Relaxed structures from a DFT study of Sn on Ir's site at the top of the slip by 1/6[11-2] on (111) in Ir (Fm-3m)

They can include metastable forms and reference structures, such as a clean host or a free molecule. Learned potentials proposed many of the starting structures, and made any amorphous part.

A guest at one site (Ir119Sn), relaxed in r2SCAN with the slip held:
120
Lattice="8.1569 -4.7094 0 0 9.4187 0 -0.571 1.2401 22.2693" pbc="T T T"
Ir 5.44 -1.571 1.071
Ir 1.36 0.785 1.072
Ir 4.078 0.785 1.073
Ir 6.798 0.784 1.072
Ir -0.002 3.14 1.074
Ir 2.719 3.139 1.073
Ir 5.439 3.14 1.074
Ir 1.359 5.496 1.072
Ir 4.078 5.495 1.07
Ir 6.797 5.494 1.071
Ir -0.001 7.849 1.07
Ir 2.719 7.848 1.076
Ir 4.077 -0.785 3.286
Ir 6.795 -0.783 3.296
Ir 0 1.571 3.286
Ir 2.719 1.57 3.294
Ir 5.437 1.572 3.285
Ir 1.36 3.924 3.286
Ir 4.079 3.924 3.285
Ir 6.8 3.925 3.294
Ir 0 6.279 3.288
Ir 2.719 6.277 3.296
Ir 5.438 6.279 3.286
Ir 1.361 8.633 3.286
Ir 6.799 -2.36 5.51
Ir 2.72 0 5.51
Ir 5.447 -0.003 5.495
Ir 6.795 2.349 5.508
Ir 1.359 2.356 5.511
Ir 4.08 2.355 5.509
Ir 0.005 4.708 5.51
Ir 2.721 4.718 5.496
Ir 5.433 4.711 5.509
Ir 1.357 7.068 5.511
Ir 4.08 7.07 5.509
Ir -0.012 9.411 5.489
Ir 5.441 -1.569 7.723
Ir 1.34 0.774 7.687
Ir 4.092 0.778 7.707
Ir 6.8 0.782 7.723
Ir 0.006 3.138 7.732
Ir 5.432 3.136 7.733
Ir 2.719 3.157 7.707
Ir 1.363 5.496 7.723
Ir 4.078 5.497 7.722
Ir 6.796 5.491 7.722
Ir -0.004 7.848 7.723
Ir 2.721 7.855 7.733
Ir 4.09 -0.832 9.939
Ir 6.789 -0.783 9.936
Ir -0.035 1.578 9.927
Ir 5.477 1.576 9.939
Ir 6.803 3.927 9.931
Ir 1.323 3.957 9.937
Ir 4.104 3.955 9.939
Ir 0.004 6.278 9.935
Ir 2.718 6.27 9.935
Ir 5.439 6.284 9.934
Ir 1.35 8.602 9.929
Sn 2.723 1.572 10.004
Ir 4.864 -1.903 12.269
Ir 7.585 -1.897 12.265
Ir 3.538 0.42 12.319
Ir 0.784 0.453 12.256
Ir 6.227 0.459 12.268
Ir 4.86 2.805 12.272
Ir 7.583 2.811 12.262
Ir 2.135 2.854 12.317
Ir 0.784 5.163 12.27
Ir 3.511 5.165 12.267
Ir 6.226 5.162 12.262
Ir 2.149 7.518 12.264
Ir 7.587 -3.468 14.467
Ir 3.505 -1.125 14.494
Ir 6.224 -1.118 14.474
Ir 2.147 1.24 14.468
Ir 4.874 1.244 14.485
Ir 7.584 1.242 14.473
Ir 0.779 3.598 14.495
Ir 3.513 3.597 14.484
Ir 6.229 3.597 14.475
Ir 2.144 5.949 14.473
Ir 4.869 5.947 14.473
Ir 0.791 8.306 14.468
Ir 6.227 -2.686 16.688
Ir 2.146 -0.329 16.69
Ir 4.869 -0.33 16.692
Ir 7.586 -0.33 16.686
Ir 0.788 2.023 16.691
Ir 3.507 2.025 16.688
Ir 6.227 2.027 16.693
Ir 2.149 4.38 16.693
Ir 4.87 4.381 16.693
Ir 7.585 4.379 16.687
Ir 0.788 6.735 16.688
Ir 3.506 6.735 16.685
Ir 4.867 -1.901 18.907
Ir 7.584 -1.899 18.908
Ir 0.788 0.455 18.906
Ir 3.508 0.454 18.908
Ir 6.226 0.456 18.91
Ir 2.149 2.81 18.907
Ir 4.867 2.81 18.907
Ir 7.587 2.81 18.908
Ir 0.787 5.165 18.908
Ir 3.508 5.165 18.909
Ir 6.227 5.165 18.91
Ir 2.147 7.519 18.91
Ir 7.586 -3.469 21.125
Ir 3.508 -1.114 21.126
Ir 6.227 -1.115 21.123
Ir 2.147 1.241 21.123
Ir 4.866 1.242 21.127
Ir 7.586 1.241 21.125
Ir 0.79 3.595 21.123
Ir 3.506 3.592 21.124
Ir 6.226 3.595 21.125
Ir 2.148 5.949 21.123
Ir 4.867 5.95 21.125
Ir 0.789 8.304 21.126

A guest at one site (Ir119Sn), relaxed in r2SCAN with the slip held:
120
Lattice="8.1569 -4.7094 0 0 9.4187 0 -0.571 1.2401 22.2693" pbc="T T T"
Ir 5.435 -1.569 1.076
Ir 1.359 0.785 1.072
Ir 4.078 0.787 1.066
Ir 6.798 0.785 1.07
Ir 0 3.14 1.066
Ir 2.719 3.139 1.066
Ir 5.441 3.141 1.078
Ir 1.359 5.492 1.076
Ir 4.079 5.495 1.069
Ir 6.797 5.494 1.065
Ir 0.001 7.849 1.065
Ir 2.718 7.848 1.065
Ir 4.087 -0.789 3.274
Ir 6.802 -0.785 3.29
Ir -0.001 1.571 3.286
Ir 2.719 1.569 3.287
Ir 5.435 1.566 3.291
Ir 1.36 3.934 3.273
Ir 4.074 3.924 3.292
Ir 6.789 3.92 3.273
Ir -0.001 6.283 3.29
Ir 2.721 6.283 3.289
Ir 5.44 6.276 3.289
Ir 1.36 8.633 3.285
Ir 6.802 -2.357 5.517
Ir 2.736 -0.01 5.481
Ir 5.441 -0.005 5.508
Ir 1.36 2.378 5.481
Ir 4.074 2.352 5.517
Ir 6.795 2.352 5.509
Ir 0.001 4.712 5.511
Ir 2.717 4.714 5.508
Ir 5.435 4.708 5.508
Ir 1.361 7.069 5.517
Ir 4.081 7.065 5.511
Ir -0.02 9.406 5.477
Ir 5.438 -1.569 7.734
Ir 4.112 0.784 7.735
Ir 6.797 0.784 7.73
Ir 5.439 3.14 7.729
Ir -0.013 3.168 7.735
Ir 2.735 3.169 7.734
Ir 1.361 5.494 7.734
Ir 4.077 5.494 7.73
Ir 6.762 5.492 7.727
Ir -0.02 7.818 7.727
Ir 2.737 7.824 7.738
Sn 1.36 0.786 7.763
Ir 4.068 -0.777 9.943
Ir 6.794 -0.785 9.945
Ir 5.449 1.572 9.938
Ir 1.362 3.912 9.942
Ir 4.087 3.934 9.939
Ir 6.801 3.927 9.929
Ir -0.004 6.271 9.938
Ir 2.717 6.276 9.946
Ir 5.43 6.281 9.937
Ir -0.032 1.573 9.992
Ir 2.765 1.598 9.993
Ir 1.347 8.602 9.991
Ir 4.867 -1.897 12.266
Ir 7.583 -1.89 12.286
Ir 3.507 0.446 12.279
Ir 0.795 0.46 12.27
Ir 6.222 0.46 12.266
Ir 2.139 2.813 12.278
Ir 4.861 2.807 12.265
Ir 7.588 2.809 12.258
Ir 0.791 5.164 12.267
Ir 3.509 5.158 12.266
Ir 6.227 5.167 12.257
Ir 2.156 7.512 12.286
Ir 7.585 -3.471 14.472
Ir 3.509 -1.118 14.482
Ir 6.227 -1.113 14.471
Ir 2.148 1.24 14.475
Ir 4.867 1.24 14.472
Ir 7.586 1.242 14.467
Ir 0.786 3.598 14.48
Ir 3.508 3.595 14.472
Ir 6.227 3.596 14.468
Ir 2.149 5.95 14.47
Ir 4.869 5.948 14.467
Ir 0.786 8.304 14.472
Ir 6.225 -2.684 16.685
Ir 2.149 -0.331 16.687
Ir 4.866 -0.328 16.689
Ir 7.585 -0.328 16.686
Ir 0.789 2.024 16.687
Ir 3.509 2.026 16.685
Ir 6.227 2.025 16.684
Ir 2.148 4.379 16.686
Ir 4.867 4.38 16.686
Ir 7.585 4.379 16.683
Ir 0.788 6.735 16.687
Ir 3.508 6.733 16.686
Ir 4.867 -1.9 18.905
Ir 7.587 -1.9 18.903
Ir 0.788 0.456 18.903
Ir 3.507 0.456 18.906
Ir 6.227 0.456 18.906
Ir 2.147 2.808 18.903
Ir 4.866 2.81 18.906
Ir 7.586 2.81 18.906
Ir 0.789 5.165 18.904
Ir 3.508 5.164 18.906
Ir 6.226 5.164 18.904
Ir 2.148 7.519 18.906
Ir 7.586 -3.469 21.121
Ir 3.509 -1.115 21.121
Ir 6.226 -1.114 21.123
Ir 2.147 1.241 21.12
Ir 4.868 1.24 21.122
Ir 7.587 1.241 21.122
Ir 0.788 3.595 21.121
Ir 3.508 3.595 21.124
Ir 6.225 3.595 21.121
Ir 4.867 5.949 21.122
Ir 2.148 5.95 21.121
Ir 0.788 8.303 21.123

A guest at one site (Ir119Sn), relaxed in r2SCAN with the slip held:
120
Lattice="8.1569 -4.7094 0 0 9.4187 0 -0.571 1.2401 22.2693" pbc="T T T"
Ir 5.44 -1.573 1.071
Ir 1.36 0.784 1.065
Ir 4.088 0.779 1.052
Ir 6.802 0.785 1.071
Ir -0.001 3.141 1.065
Ir 2.72 3.14 1.066
Ir 5.435 3.136 1.07
Ir 1.36 5.505 1.052
Ir 4.074 5.494 1.071
Ir 6.788 5.488 1.054
Ir -0.002 7.853 1.071
Ir 2.721 7.853 1.071
Ir 4.082 -0.786 3.29
Ir 6.801 -0.787 3.294
Ir -0.021 1.557 3.253
Ir 2.739 1.558 3.253
Ir 5.44 1.568 3.291
Ir 4.076 3.922 3.295
Ir 6.794 3.924 3.29
Ir 1.36 3.951 3.253
Ir 0.001 6.284 3.291
Ir 2.718 6.282 3.291
Ir 5.435 6.277 3.29
Ir 1.36 8.637 3.295
Ir 6.764 -2.354 5.518
Ir 2.737 -0.029 5.517
Ir 5.439 -0.001 5.517
Sn 1.357 2.353 5.511
Ir 4.112 2.355 5.519
Ir 6.798 2.355 5.519
Ir -0.017 4.739 5.515
Ir 2.736 4.738 5.517
Ir 5.437 4.709 5.517
Ir 1.359 7.065 5.517
Ir 4.079 7.064 5.518
Ir -0.016 9.39 5.517
Ir 5.435 -1.566 7.739
Ir 4.075 0.786 7.734
Ir 6.794 0.785 7.739
Ir 5.44 3.143 7.739
Ir 1.359 5.491 7.733
Ir 4.082 5.495 7.739
Ir 6.801 5.496 7.735
Ir 0.001 7.845 7.74
Ir 2.718 7.846 7.74
Ir 1.359 0.763 7.776
Ir -0.017 3.149 7.777
Ir 2.738 3.151 7.775
Ir 4.072 -0.786 9.943
Ir 5.437 1.574 9.943
Ir 6.801 3.925 9.942
Ir -0.004 6.274 9.943
Ir 2.723 6.276 9.942
Ir 5.44 6.282 9.942
Ir 6.794 -0.775 9.963
Ir -0.008 1.566 9.953
Ir 2.722 1.568 9.951
Ir 1.359 3.927 9.951
Ir 4.081 3.927 9.96
Ir 1.367 8.626 9.963
Ir 4.868 -1.901 12.265
Ir 7.586 -1.898 12.273
Ir 0.79 0.454 12.272
Ir 3.509 0.456 12.27
Ir 6.225 0.452 12.262
Ir 2.146 2.809 12.266
Ir 4.869 2.811 12.27
Ir 7.585 2.81 12.265
Ir 0.791 5.165 12.27
Ir 3.508 5.165 12.27
Ir 6.227 5.166 12.262
Ir 2.144 7.52 12.262
Ir 7.584 -3.47 14.469
Ir 3.507 -1.115 14.466
Ir 6.225 -1.114 14.47
Ir 2.149 1.24 14.47
Ir 4.867 1.241 14.47
Ir 7.584 1.239 14.467
Ir 0.791 3.596 14.47
Ir 3.509 3.595 14.468
Ir 6.227 3.595 14.468
Ir 2.148 5.949 14.468
Ir 4.866 5.95 14.47
Ir 0.789 8.304 14.472
Ir 6.227 -2.684 16.683
Ir 2.148 -0.33 16.684
Ir 4.867 -0.33 16.684
Ir 7.588 -0.33 16.682
Ir 0.788 2.025 16.681
Ir 3.506 2.026 16.685
Ir 6.227 2.025 16.683
Ir 2.147 4.379 16.683
Ir 4.867 4.379 16.684
Ir 7.586 4.38 16.684
Ir 0.788 6.735 16.683
Ir 3.508 6.735 16.683
Ir 4.866 -1.901 18.902
Ir 7.586 -1.899 18.901
Ir 0.789 0.454 18.904
Ir 3.509 0.455 18.902
Ir 6.226 0.456 18.903
Ir 2.148 2.81 18.9
Ir 4.868 2.809 18.902
Ir 7.586 2.811 18.901
Ir 0.789 5.165 18.902
Ir 3.508 5.165 18.904
Ir 6.225 5.164 18.9
Ir 2.148 7.52 18.9
Ir 7.586 -3.47 21.114
Ir 3.507 -1.115 21.119
Ir 6.227 -1.114 21.115
Ir 2.147 1.24 21.114
Ir 4.866 1.241 21.125
Ir 7.586 1.24 21.114
Ir 0.788 3.595 21.121
Ir 3.507 3.596 21.115
Ir 6.226 3.594 21.12
Ir 2.148 5.949 21.115
Ir 4.869 5.951 21.125
Ir 0.789 8.303 21.126

A guest at one site (Ir119Sn), relaxed in r2SCAN with the slip held:
120
Lattice="8.1569 -4.7094 0 0 9.4187 0 -0.571 1.2401 22.2693" pbc="T T T"
Ir 1.339 0.772 1.035
Ir 4.098 0.774 1.034
Ir 2.72 3.164 1.034
Ir 5.442 -1.57 1.069
Ir 6.8 0.781 1.069
Ir 0.004 3.137 1.074
Ir 5.434 3.137 1.075
Ir 1.361 5.498 1.069
Ir 4.077 5.498 1.069
Ir 6.794 5.492 1.07
Ir -0.004 7.848 1.07
Ir 2.719 7.853 1.075
Ir 4.095 -0.814 3.297
Ir 6.797 -0.785 3.295
Ir -0.035 1.57 3.294
Sn 2.72 1.57 3.296
Ir 5.473 1.57 3.296
Ir 6.798 3.925 3.295
Ir 1.341 3.954 3.295
Ir 4.096 3.954 3.295
Ir 0 6.28 3.296
Ir 2.719 6.279 3.295
Ir 5.438 6.278 3.295
Ir 1.342 8.604 3.295
Ir 6.796 -2.352 5.523
Ir 5.434 0.002 5.519
Ir 6.8 2.357 5.523
Ir -0.005 4.71 5.522
Ir 2.719 4.705 5.517
Ir 5.441 4.71 5.523
Ir 1.36 7.062 5.523
Ir 4.078 7.06 5.522
Ir 0.003 9.421 5.519
Ir 2.72 -0.026 5.559
Ir 1.34 2.367 5.559
Ir 4.098 2.366 5.56
Ir 5.434 -1.57 7.738
Ir 1.361 0.786 7.743
Ir 4.079 0.783 7.745
Ir 6.794 0.789 7.739
Ir 2.718 3.141 7.744
Ir 1.358 5.491 7.738
Ir 4.08 5.49 7.738
Ir 6.8 5.498 7.739
Ir 0.004 7.848 7.739
Ir -0.012 3.144 7.756
Ir 5.451 3.147 7.756
Ir 2.717 7.838 7.757
Ir 4.079 -0.786 9.949
Ir 6.798 -0.786 9.938
Ir 0 1.567 9.949
Ir 2.72 1.572 9.941
Ir 5.438 1.57 9.948
Ir 1.359 3.925 9.948
Ir 4.079 3.924 9.949
Ir 6.796 3.925 9.937
Ir 0.002 6.278 9.945
Ir 2.718 6.28 9.938
Ir 5.438 6.281 9.944
Ir 1.357 8.635 9.95
Ir 4.867 -1.9 12.265
Ir 7.585 -1.898 12.266
Ir 0.787 0.455 12.265
Ir 3.507 0.455 12.265
Ir 6.228 0.456 12.264
Ir 2.147 2.808 12.264
Ir 4.868 2.81 12.264
Ir 7.585 2.81 12.262
Ir 0.788 5.166 12.265
Ir 3.508 5.165 12.262
Ir 6.226 5.164 12.264
Ir 2.148 7.519 12.267
Ir 7.585 -3.469 14.467
Ir 3.507 -1.115 14.468
Ir 6.227 -1.115 14.467
Ir 2.148 1.241 14.464
Ir 4.866 1.241 14.467
Ir 7.586 1.24 14.467
Ir 0.79 3.595 14.465
Ir 3.505 3.594 14.464
Ir 6.226 3.595 14.467
Ir 2.148 5.949 14.466
Ir 4.868 5.95 14.468
Ir 0.789 8.303 14.467
Ir 6.226 -2.685 16.68
Ir 2.148 -0.331 16.682
Ir 4.869 -0.329 16.68
Ir 7.585 -0.33 16.681
Ir 0.789 2.025 16.68
Ir 3.507 2.025 16.679
Ir 6.227 2.025 16.68
Ir 2.148 4.38 16.68
Ir 4.868 4.38 16.682
Ir 7.585 4.38 16.678
Ir 0.789 6.736 16.68
Ir 3.507 6.735 16.679
Ir 4.867 -1.9 18.899
Ir 7.586 -1.899 18.895
Ir 0.789 0.454 18.895
Ir 3.506 0.455 18.894
Ir 6.225 0.456 18.905
Ir 2.148 2.81 18.901
Ir 4.867 2.811 18.895
Ir 7.586 2.81 18.899
Ir 0.789 5.164 18.895
Ir 3.508 5.164 18.895
Ir 6.228 5.166 18.905
Ir 2.148 7.518 18.905
Ir 7.576 -3.475 21.101
Ir 3.509 -1.11 21.12
Ir 6.229 -1.119 21.12
Ir 2.148 1.239 21.114
Ir 4.876 1.235 21.101
Ir 7.591 1.24 21.12
Ir 0.787 3.596 21.115
Ir 3.508 3.595 21.116
Ir 6.224 3.591 21.119
Ir 4.862 5.949 21.12
Ir 2.149 5.96 21.101
Ir 0.786 8.309 21.121

A guest at one site (Ir119Sn), relaxed in r2SCAN with the slip held:
120
Lattice="8.1569 -4.7094 0 0 9.4187 0 -0.571 1.2401 22.2693" pbc="T T T"
Ir 5.438 -1.569 1.076
Sn 1.36 0.785 1.076
Ir 4.112 0.785 1.075
Ir 6.798 0.784 1.075
Ir 5.438 3.14 1.076
Ir -0.018 3.169 1.075
Ir 2.735 3.168 1.075
Ir 1.36 5.494 1.075
Ir 4.078 5.494 1.075
Ir 6.763 5.494 1.076
Ir -0.017 7.82 1.076
Ir 2.737 7.819 1.077
Ir 4.074 -0.783 3.296
Ir 6.793 -0.784 3.301
Ir -0.02 1.581 3.337
Ir 2.741 1.583 3.337
Ir 5.44 1.572 3.301
Ir 1.359 3.92 3.295
Ir 4.082 3.925 3.301
Ir 6.801 3.927 3.296
Ir 0.001 6.276 3.3
Ir 2.719 6.275 3.301
Ir 5.435 6.283 3.3
Ir 1.359 8.609 3.337
Ir 6.788 -2.349 5.54
Ir 2.721 -0.001 5.527
Ir 5.436 0.004 5.522
Ir 1.36 2.355 5.527
Ir 4.087 2.36 5.541
Ir 6.802 2.355 5.522
Ir -0.002 4.705 5.521
Ir 2.721 4.706 5.522
Ir 5.441 4.713 5.522
Ir 1.359 7.054 5.54
Ir 4.074 7.065 5.522
Ir -0.001 9.419 5.527
Ir 5.439 -1.57 7.734
Ir 1.36 0.785 7.737
Ir 4.079 0.784 7.744
Ir 6.798 0.785 7.74
Ir 0.001 3.14 7.743
Ir 2.719 3.14 7.744
Ir 5.436 3.138 7.734
Ir 1.36 5.496 7.734
Ir 4.078 5.494 7.739
Ir 6.798 5.494 7.744
Ir -0.001 7.849 7.744
Ir 2.719 7.849 7.744
Ir 4.076 -0.787 9.942
Ir 6.796 -0.785 9.942
Ir 0.002 1.57 9.942
Ir 2.719 1.57 9.941
Ir 5.439 1.572 9.943
Ir 1.356 3.925 9.94
Ir 4.08 3.924 9.944
Ir 6.798 3.926 9.94
Ir 0.002 6.277 9.944
Ir 2.72 6.278 9.942
Ir 5.437 6.28 9.942
Ir 1.359 8.635 9.941
Ir 4.868 -1.9 12.261
Ir 7.587 -1.901 12.259
Ir 0.786 0.455 12.259
Ir 3.507 0.458 12.264
Ir 6.227 0.456 12.262
Ir 2.15 2.809 12.262
Ir 4.866 2.81 12.263
Ir 7.586 2.809 12.262
Ir 0.788 5.164 12.261
Ir 3.506 5.164 12.261
Ir 6.226 5.165 12.261
Ir 2.149 7.52 12.262
Ir 7.586 -3.469 14.462
Ir 3.509 -1.115 14.463
Ir 6.225 -1.114 14.465
Ir 2.148 1.241 14.463
Ir 4.868 1.239 14.463
Ir 7.586 1.241 14.464
Ir 0.789 3.594 14.462
Ir 3.51 3.596 14.467
Ir 6.225 3.595 14.462
Ir 4.865 5.949 14.463
Ir 2.147 5.95 14.462
Ir 0.788 8.303 14.464
Ir 6.227 -2.684 16.673
Ir 2.147 -0.33 16.673
Ir 4.865 -0.329 16.683
Ir 7.586 -0.33 16.673
Ir 0.788 2.025 16.68
Ir 3.508 2.026 16.673
Ir 6.226 2.025 16.678
Ir 2.148 4.38 16.673
Ir 4.869 4.381 16.684
Ir 7.586 4.379 16.673
Ir 0.789 6.733 16.684
Ir 3.507 6.734 16.677
Ir 4.87 -1.904 18.9
Ir 7.584 -1.899 18.894
Ir 3.517 0.45 18.882
Ir 0.788 0.455 18.895
Ir 6.231 0.455 18.9
Ir 2.149 2.81 18.895
Ir 4.864 2.806 18.9
Ir 7.584 2.814 18.901
Ir 0.788 5.175 18.882
Ir 3.503 5.164 18.901
Ir 6.217 5.159 18.881
Ir 2.151 7.524 18.901
Ir 7.566 -3.482 21.084
Ir 3.512 -1.116 21.119
Ir 6.231 -1.117 21.124
Ir 2.168 1.23 21.083
Ir 4.869 1.237 21.119
Ir 7.587 1.244 21.119
Ir 0.789 3.619 21.083
Ir 3.504 3.592 21.124
Ir 6.223 3.594 21.118
Ir 4.864 5.947 21.119
Ir 2.147 5.952 21.119
Ir 0.789 8.309 21.125
